Relaxed surfaces of Ba3Y4O9 (R3)

Miller indices refer to the conventional cell with roughly a = 6.1 Å, c = 25.2 Å. A slab's termination, or an adsorbate's site, needn't be the most stable one. Unless it was free, the lattice is the bulk crystal's, which may come from another functional.

A (01-12) slab (9 Ba, 27 O and 12 Y atoms), relaxed in PBEsol with the first 18 atoms held:
48
Lattice="6.0469 0 0 0 9.1133 0 0 0 29.704" pbc="T T F"
O 0.383 4.575 12.129
O 2.563 1.33 12.737
Ba 0 1.938 12.906
Y 3.023 8.257 13.637
O 1.171 7.068 13.681
O 4.359 3.709 14.217
Y 0 5.139 14.234
O 4.379 6.738 14.475
O 4.699 0.524 14.681
Y 3.023 2.062 14.847
O 1.305 3.455 14.83
O 1.809 0.218 15.418
Y 0 8.054 15.443
Ba 3.023 5.211 16.153
O 0.497 5.961 16.35
Ba 0 2.375 16.867
O 3.406 2.569 16.967
O 5.586 8.438 17.575
O 5.547 3.058 8.02
Ba 3.15 3.814 8.151
Y 5.95 1.163 8.989
O 4.216 9.022 8.954
O 1.57 5.645 9.406
Y 3.051 7.227 9.492
O 1.772 2.578 9.848
O 4.369 5.461 9.817
O 1.364 8.788 9.786
Y 0.09 4.145 9.89
Y 3.012 0.973 10.642
O 4.899 2.177 10.624
Ba 0.03 7.189 11.306
O 3.476 7.849 11.521
Ba 3.029 4.475 12.041
Ba 3.01 9.013 17.773
O 4.122 5.158 18.466
Y 6.01 6.319 18.467
O 1.371 1.61 19.018
Y 2.947 3.118 19.045
O 1.288 4.713 19.191
O 1.596 7.606 19.643
O 4.356 1.528 19.662
Y 6.007 0.043 19.847
Y 3.025 5.965 20.159
O 4.59 7.455 20.2
Ba 5.941 3.264 21.004
O 3.435 4.013 21.071
Ba 2.911 0.473 21.491
O 0.571 0.942 21.731

A (01-12) slab (9 Ba, 27 O and 12 Y atoms), relaxed in PBEsol with the first 19 atoms held:
48
Lattice="6.0469 0 0 0 9.1133 0 0 0 29.7942" pbc="T T F"
O 3.52 3.955 12.22
Ba 3.023 0.369 12.737
O 0.383 0.563 12.837
O 2.563 6.431 13.445
Ba 0 7.039 13.614
Y 3.023 4.245 14.345
O 1.171 3.056 14.388
Y 0 1.127 14.941
O 4.359 8.81 14.925
O 4.379 2.726 15.183
O 4.699 5.625 15.388
O 1.305 8.556 15.537
Y 3.023 7.163 15.555
O 1.809 5.319 16.126
Y 0 4.041 16.15
Ba 3.023 1.199 16.861
O 0.497 1.949 17.057
Ba 0 7.476 17.575
O 3.406 7.67 17.674
O 3.568 2.32 8.05
Ba 5.87 2.924 8.21
O 5.602 8.258 8.703
Ba 3.17 9.064 8.686
O 4.612 4.755 9.636
Y 0.027 6.373 9.694
O 1.233 1.822 10.036
Y 3.038 3.13 10.003
O 1.517 4.812 10.196
O 1.759 7.695 10.644
Y 0.051 0.129 10.686
O 4.28 1.378 10.699
Y 3.068 6.017 11.345
O 4.914 7.23 11.317
Ba 6.037 3.252 12.035
O 5.663 4.559 18.271
Ba 3.048 5.062 18.508
O 4.154 1.114 19.128
Y 0.053 2.206 19.164
Y 3.063 8.185 19.849
O 1.505 6.675 19.941
O 1.328 0.631 19.952
O 1.678 3.523 20.067
Y 0.033 5.087 20.319
O 4.724 6.806 20.271
Y 3.152 2.047 20.816
O 4.887 3.298 20.801
Ba 5.98 8.498 21.641
O 3.63 0.151 21.753

A (02-27) slab (15 Ba, 45 O and 20 Y atoms), relaxed in PBEsol with the first 19 atoms held:
80
Lattice="6.0469 0 0 3.0235 20.803 0 0 0 25.5214" pbc="T T F"
O 7.402 17.941 11.264
O 7.723 20.713 12.138
O 4.359 3.116 12.428
Ba 6.047 16.066 12.541
Y 3.023 18.996 12.511
O 2.563 10.01 12.554
Ba 3.023 13.142 12.576
Y 3.023 1.367 12.657
O 1.171 6.507 12.687
O 6.43 13.307 12.718
Y 6.047 4.503 12.776
O 4.832 20.244 12.784
Y 3.023 7.674 12.921
Ba 6.047 10.561 12.86
O 3.52 16.749 12.906
O 1.305 2.726 12.964
O 4.379 6.002 13.383
O 4.699 8.774 14.257
O 4.359 11.979 14.547
O 1.288 2.505 8.243
O 5.539 12.847 8.361
Y 3.012 1.38 8.49
Y 6.108 4.373 8.468
O 4.169 9.511 8.487
Ba 3.141 13.709 8.543
O 3.152 16.737 8.47
Ba 2.994 19.149 8.495
O 1.55 6.023 8.595
Y 3.087 7.503 8.582
O 4.566 5.98 8.686
Y 5.877 10.684 8.746
O 6.599 19.799 8.673
O 4.437 2.839 8.872
Ba 5.956 16.788 8.919
O 1.351 9.213 9.194
O 1.957 12.101 10.147
O 7.307 15.146 10.251
Ba 3.096 4.497 10.398
Ba 6.122 7.214 10.353
Y 2.996 10.134 10.36
O 2.502 1.005 10.475
Y 6.125 13.292 10.468
O 4.303 18.338 10.537
O 6.343 4.447 10.592
O 4.352 14.695 10.639
O 4.999 11.227 10.673
Y 2.988 16.424 10.688
Ba 6.05 1.796 10.763
O 3.395 7.828 10.761
Y 6.061 19.683 10.914
Y 6.052 7.013 14.578
Ba 3.02 4.032 14.696
O 7.118 15.473 14.739
O 8.719 18.889 14.684
O 3.218 1.371 14.827
Y 3.027 10.26 14.78
O 6.6 4.893 14.937
Y 6.007 13.406 14.93
Ba 6.058 1.318 15.013
O 1.791 8.327 14.97
Y 3.062 16.575 15.081
Ba 6.069 19.449 15.082
O 7.367 11.605 15.176
O 4.294 14.769 15.485
O 4.693 17.552 16.283
O 4.7 3.058 16.583
Ba 6.022 9.903 16.56
Y 6.169 16.002 16.651
O 4.516 20.745 16.684
O 5.552 6.833 16.806
Ba 2.916 13.089 16.818
Y 6.137 4.482 16.934
O 3.554 9.916 16.935
O 7.903 17.194 16.901
Y 3.038 19.16 16.873
O 7.56 20.624 16.922
Y 3.096 1.468 16.968
Ba 3.166 7.51 16.952
O 1.812 3.329 17.078
O 6.627 13.844 17.05

A (10-17) slab (12 Ba, 36 O and 16 Y atoms), relaxed in PBEsol with the first 26 atoms held:
64
Lattice="6.0469 0 0 -3.0235 14.8382 0 0 0 27.5057" pbc="T T F"
O 0.497 14.022 11.844
Y 3.023 1.322 12.003
Ba 3.023 5.503 12.089
Y 0 11.781 12.206
O 0.383 9.605 12.319
Y 0 7.427 12.373
Ba 3.023 9.468 12.488
Ba 3.023 13.673 12.536
Y 0 3.046 12.579
O -0.461 5.211 12.648
O 1.171 1.117 13.176
O -1.688 11.467 13.601
O 4.379 1.825 13.664
O 1.676 6.944 13.842
O 1.305 12.013 13.977
O -1.215 7.601 14.295
O 0.497 3.496 14.815
Y 0 5.635 14.974
Ba 0 9.815 15.06
Y 0 1.256 15.177
Y 3.023 11.739 15.344
O -2.641 13.918 15.29
Ba 3.023 3.148 15.507
Y 3.023 7.358 15.55
Ba 0 13.78 15.459
O 2.563 9.523 15.619
Ba 0.667 0.545 7.932
O -1.271 13.035 8.127
O 0.993 3.113 8.309
O 2.098 13.785 8.742
O 3.363 9.555 8.835
Y 3.167 11.896 9.061
O 3.414 5.317 9.25
Y 2.78 3.098 9.414
Y 3.02 7.476 9.372
Ba -0.117 4.823 9.63
Ba -0.074 9.634 9.593
Y 0.184 13.592 9.595
O 2.565 0.912 9.741
O 1.221 11.59 10.289
O 1.21 7.297 10.443
O -1.665 12.052 10.798
O 4.521 2.883 10.992
O 4.241 7.668 11.089
O 1.753 3.391 11.32
O 4.318 5.35 16.254
O 1.561 5.765 16.454
O -1.259 11.557 16.71
O 4.414 1.052 16.751
O 1.334 1.489 16.997
O 1.82 11.98 17.269
Ba -0.197 3.895 17.903
O 3.458 7.72 17.884
Y 2.888 9.921 17.944
Ba 3.109 13.956 17.977
Y 2.972 1.285 18.264
Y 2.658 5.669 18.254
O 3.308 3.479 18.459
Y -0.117 11.639 18.504
O -0.354 13.981 18.653
O 0.974 9.744 18.775
O 0.791 5.732 19.24
O -1.704 10.468 19.378
Ba -0.459 8.025 19.492

A (11-26) slab (15 Ba, 45 O and 20 Y atoms), relaxed in PBEsol with the first 27 atoms held:
80
Lattice="10.4736 0 0 3.4912 10.3648 0 0 0 27.6113" pbc="T T F"
Y 8.728 6.064 11.877
O 2.959 4.207 12.187
O 7.533 4.225 12.162
Ba 3.491 1.485 12.31
Ba 12.219 6.715 12.345
Y 6.982 2.182 12.811
O 7.089 7.049 13.196
O 6.547 -0.001 13.307
Ba 10.474 3.046 13.432
Y 5.237 8.218 13.424
O 4.003 10.287 13.414
O 9.978 6.655 13.744
Y 8.728 8.626 13.718
O 5.219 2.999 13.869
O 3.881 6.548 13.893
O 6.906 9.847 14.027
Y 3.491 4.3 14.333
O 8.196 2.443 14.643
O 2.296 2.461 14.618
Ba 6.982 4.951 14.8
Ba 12.219 10.086 14.766
Y 1.746 0.418 15.267
O 1.852 5.285 15.652
O 4.801 8.6 15.762
Ba 5.237 1.282 15.887
Y 10.474 6.454 15.88
O 9.24 8.523 15.87
Y 6.852 5.458 8.005
O 3.551 0.28 8.461
O 11.095 3.244 8.548
O 6.505 3.526 8.551
Y 1.738 1.39 8.798
O 5.431 6.695 8.775
Y 5.237 1.562 8.897
O 9.837 9.942 9.028
Ba 10.558 7.386 9.07
O 3.993 9.987 9.082
O 8.29 6.069 9.368
O 3.532 2.861 9.526
Y 3.693 7.87 9.493
O 2.287 6.206 9.662
Ba 8.93 3.14 9.814
Ba 7.103 8.615 9.814
Y 1.811 4.112 10.176
O 12.345 8.788 10.753
O 1.226 1.786 10.932
Ba 5.15 4.552 10.939
O 5.784 1.635 10.979
Y 10.539 10.031 11.048
Y 10.459 0.015 11.299
O 10.46 4.853 11.301
O 4.769 8.357 11.281
O 9.26 8.198 11.381
O 8.673 1.251 11.614
O 4.727 4.918 16.149
Y 3.456 6.888 16.15
O 10.472 1.326 16.232
O 9.118 4.755 16.355
O 12.077 8.045 16.499
Y 8.662 2.483 16.736
O 2.985 0.931 17.045
O 7.696 0.547 17.092
Ba 1.592 3.279 17.277
O 6.843 3.298 17.83
Y 10.339 8.989 17.789
Ba 6.492 8.216 17.933
Y 5.149 4.705 18.241
O 10.187 6.649 18.269
O 3.966 6.736 18.283
Ba 3.414 10.012 18.273
Y 8.711 5.011 18.477
O 5.364 0.001 18.775
O 9.57 2.992 18.752
O 6.869 5.958 18.851
O 3.64 3.257 18.989
Y 3.533 1.044 19.082
O 11.797 9.228 19.468
O 5.558 9.977 19.493
Ba 7.339 1.418 19.567
Ba 12.365 6.87 19.587
